Relaxed structures from a DFT study of WF6 adsorbed on a free monolayer of WSe2

They can include metastable forms and reference structures, such as a clean host or a free molecule. Learned potentials proposed many of the starting structures, and made any amorphous part.

A slab (F6Se32W17), relaxed in r2SCAN+rVV10 with the first atom held:
55
Lattice="13.1999 0 0 -6.5999 11.4314 0 0 0 24" pbc="T T F"
Se 1.65 0.953 5
Se 4.952 0.952 5.003
Se 8.25 0.952 5.005
Se 11.548 0.952 5.003
Se 0 3.813 5.003
Se 3.3 3.813 5.003
Se 6.6 3.811 5.005
Se 9.9 3.811 5.005
Se -1.649 6.669 5.005
Se 1.65 6.669 5.006
Se 4.95 6.669 5.005
Se 8.25 6.668 5.005
Se -3.298 9.525 5.002
Se 0.001 9.526 5.006
Se 3.3 9.526 5.006
Se 6.598 9.525 5.003
W -0.002 1.907 6.664
W 3.302 1.907 6.664
W 6.6 1.905 6.669
W 9.9 1.905 6.669
W -1.649 4.763 6.669
W 1.65 4.763 6.67
W 4.95 4.763 6.669
W 8.25 4.763 6.67
W -3.3 7.621 6.669
W 0 7.621 6.671
W 3.3 7.621 6.671
W 6.6 7.621 6.669
W -4.95 10.476 6.664
W -1.651 10.479 6.669
W 1.65 10.479 6.671
W 4.951 10.479 6.67
Se 1.65 0.953 8.317
Se 4.948 0.954 8.334
Se 8.25 0.953 8.334
Se 11.551 0.954 8.333
Se 0 3.809 8.334
Se 3.3 3.809 8.334
Se 6.6 3.81 8.334
Se 9.9 3.81 8.334
Se -1.65 6.668 8.334
Se 1.65 6.668 8.335
Se 4.951 6.668 8.335
Se 8.25 6.669 8.334
Se -3.301 9.527 8.333
Se -0.001 9.527 8.335
Se 3.301 9.527 8.335
Se 6.602 9.527 8.334
F 0.302 0.2 11.313
F 2.907 0.175 11.321
F 1.628 2.443 11.335
W 1.609 0.931 12.384
F 0.312 1.686 13.445
F -5.01 10.852 13.432
F 2.912 1.659 13.457
